Relaxed structures: YVOSe2

One point defect at a time was put into YVOSe2: Se vacancy (3-fold site); Y vacancy. The perfect cell has 30 atoms. Its lattice was held, and the atoms relaxed.

A neutral Se vacancy (3-fold site) in YVOSe2 (C2/m), 30-atom cell, spin-polarized, relaxed in r2SCAN:
29
Lattice="5.7976 -5.5218 0 -5.7976 -5.5218 0 0.5287 0 -8.4534" pbc="T T T"
V 6.296 -5.522 -8.214
Se 2.174 -9.192 -7.965
Se 2.261 -5.522 -7.99
Se 2.174 -1.851 -7.965
Se -0.335 -7.324 -6.005
Se -0.335 -3.719 -6.005
Se 5.494 -5.522 -5.885
Y 2.955 -7.35 -5.748
Y -2.858 -5.522 -5.727
Y 2.955 -3.694 -5.748
O 2.218 -5.522 -4.731
O -3.594 -7.336 -4.611
O -3.594 -3.708 -4.611
V 0.233 -9.071 -4.358
V 0.233 -1.973 -4.358
V 0.232 -5.522 -4.264
O 4.113 -7.3 -3.757
O 4.113 -3.743 -3.757
O -1.749 -5.522 -3.719
Y -2.301 -7.426 -2.707
Y 3.212 -5.522 -2.665
Y -2.301 -3.617 -2.707
Se 0.852 -7.397 -2.48
Se 0.852 -3.646 -2.48
Se -1.55 -9.245 -0.548
Se -1.739 -5.522 -0.497
Se -1.55 -1.799 -0.548
V 0.001 -7.279 -0.021
V 0.001 -3.765 -0.021

A neutral Se vacancy (3-fold site) in YVOSe2 (C2/m), 30-atom cell, spin-polarized, relaxed in PBEsol:
29
Lattice="5.7155 -5.4819 0.0309 -5.7155 -5.4819 -0.0309 0.4761 0 -8.2338" pbc="T T T"
V 6.171 -5.482 -8.006
Se 2.087 -9.107 -7.862
Se 2.087 -1.857 -7.862
Se 2.239 -5.482 -7.847
Se -0.357 -7.26 -5.871
Se -0.357 -3.704 -5.871
Se 5.428 -5.482 -5.684
Y 2.917 -7.309 -5.619
Y -2.834 -5.482 -5.645
Y 2.917 -3.655 -5.619
O 2.168 -5.482 -4.616
O 2.16 -9.142 -4.519
O 2.16 -1.822 -4.519
V 0.206 -8.989 -4.224
V 0.206 -1.974 -4.224
V 0.212 -5.482 -4.142
O 4.031 -7.263 -3.605
O -1.759 -5.482 -3.619
O 4.031 -3.701 -3.605
Y -2.354 -7.36 -2.606
Y -2.354 -3.604 -2.606
Y 3.172 -5.482 -2.541
Se 0.8 -7.316 -2.406
Se 0.8 -3.648 -2.406
Se -1.528 -9.139 -0.457
Se -1.528 -1.825 -0.457
Se -1.752 -5.482 -0.391
V 0.012 -7.179 -0.012
V 0.012 -3.785 -0.012

A neutral Y vacancy in YVOSe2 (C2/m), 30-atom cell, spin-polarized, relaxed in r2SCAN:
29
Lattice="5.7976 -5.5218 0 -5.7976 -5.5218 0 0.5287 0 -8.4534" pbc="T T T"
V 0.525 -7.445 -8.442
V -5.238 -5.522 -8.435
V 0.525 -3.598 -8.442
Se 2.162 -9.213 -7.957
Se 2.159 -5.522 -8.024
Se 2.162 -1.83 -7.957
Se -0.274 -7.39 -5.956
Se 5.473 -5.522 -5.963
Se -0.274 -3.654 -5.956
Y 2.993 -7.36 -5.809
Y 2.993 -3.683 -5.809
O 2.21 -5.522 -4.704
O 2.054 -9.061 -4.61
O 2.054 -1.983 -4.61
V 0.357 -9.197 -4.295
V 0.178 -5.522 -4.268
V 0.357 -1.846 -4.295
O -1.625 -9.184 -3.78
O -1.625 -1.859 -3.78
O -1.593 -5.522 -3.629
Y -2.383 -7.337 -2.711
Y 3.357 -5.522 -2.744
Y -2.383 -3.706 -2.711
Se 0.794 -7.367 -2.479
Se -4.999 -5.522 -2.502
Se 0.794 -3.677 -2.479
Se -1.709 -9.224 -0.449
Se -1.632 -5.522 -0.431
Se -1.709 -1.819 -0.449

A neutral Y vacancy in YVOSe2 (C2/m), 30-atom cell, spin-polarized, relaxed in PBEsol:
29
Lattice="5.7155 -5.4819 0.0309 -5.7155 -5.4819 -0.0309 0.4761 0 -8.2338" pbc="T T T"
V -5.21 -5.482 -8.251
V 0.47 -7.438 -8.225
V 0.47 -3.526 -8.225
Se 2.051 -5.482 -7.871
Se 2.152 -9.186 -7.836
Se 2.152 -1.778 -7.836
Se -0.261 -7.318 -5.815
Se 5.356 -5.482 -5.806
Se -0.261 -3.646 -5.815
Y 2.918 -7.319 -5.663
Y 2.918 -3.644 -5.663
O 2.122 -5.482 -4.581
O 2.049 -9.03 -4.507
O 2.049 -1.934 -4.507
V 0.322 -9.145 -4.189
V 0.322 -1.819 -4.189
V 0.143 -5.482 -4.141
O -1.649 -9.123 -3.659
O -1.649 -1.841 -3.659
O -1.547 -5.482 -3.532
Y -2.443 -7.306 -2.603
Y 3.261 -5.482 -2.61
Y -2.443 -3.658 -2.603
Se -4.955 -5.482 -2.451
Se 0.768 -7.322 -2.405
Se 0.768 -3.641 -2.405
Se -1.713 -9.17 -0.374
Se -1.536 -5.482 -0.426
Se -1.713 -1.794 -0.374
